Relaxed crystal structures

Ba11Ir4O24 (I41/a), relaxed in r2SCAN:
{"group": "I4_1/a", "origin": 2, "cell": {"a": 12.268, "c": 16.734}, "sites": [["Ba", "4a", 0, 0.25, 0.125], ["Ba", "8e", 0, 0.25, 0.3606], ["Ba", "16f", 0.2086, 0.222, 0.5304], ["Ba", "16f", 0.208, 0.986, 0.8647], ["Ir", "8c", 0, 0, 0], ["Ir", "8d", 0, 0, 0.5], ["O", "16f", 0.8886, 0.111, 0.0023], ["O", "16f", 0.1126, 0.113, -0.0118], ["O", "16f", 0.0112, 1.0126, 0.1148], ["O", "16f", 0.0729, 0.0741, 0.5835], ["O", "16f", 0.0987, 0.0647, 0.4246], ["O", "16f", 0.9042, 0.1188, 0.4811]]}

Ba3IrO6 (P21/c), relaxed in r2SCAN:
{"group": "P2_1/c", "cell": {"a": 10.588, "b": 6.249, "c": 10.267, "beta": 108.12}, "sites": [["Ba", "4e", 0.0998, 0.0189, 0.3618], ["Ba", "4e", 0.3022, 0.5569, 0.2596], ["Ba", "4e", 0.3321, 0.0532, 0.111], ["Ir", "2a", 0, 0, 0], ["Ir", "2d", 0.5, 0, 0.5], ["O", "4e", 0.1026, 0.2448, 0.1005], ["O", "4e", 0.1102, 0.5059, 0.382], ["O", "4e", 0.1164, 0.6957, 0.6283], ["O", "4e", 0.3511, 0.6803, 0.0006], ["O", "4e", 0.3695, 0.2111, 0.4015], ["O", "4e", 0.4985, 0.6308, 0.8272]]}

BaO (P63/mmc), relaxed in PBEsol:
{"group": "P6_3/mmc", "cell": {"a": 3.809, "c": 12.918}, "sites": [["Ba", "2a", 0, 0, 0], ["Ba", "2d", "1/3", "2/3", 0.75], ["O", "4f", "1/3", "2/3", 0.1239]]}

BaO (P63/mmc), relaxed in PBEsol:
{"group": "P6_3/mmc", "cell": {"a": 3.746, "c": 6.538}, "sites": [["O", "2a", 0, 0, 0], ["Ba", "2c", "1/3", "2/3", 0.25]]}

BaO (Cmcm), relaxed in r2SCAN:
{"group": "Cmcm", "cell": {"a": 3.735, "b": 12.096, "c": 3.918}, "sites": [["Ba", "4c", 0, 0.3642, 0.25], ["O", "4c", 0, 0.1547, 0.25]]}
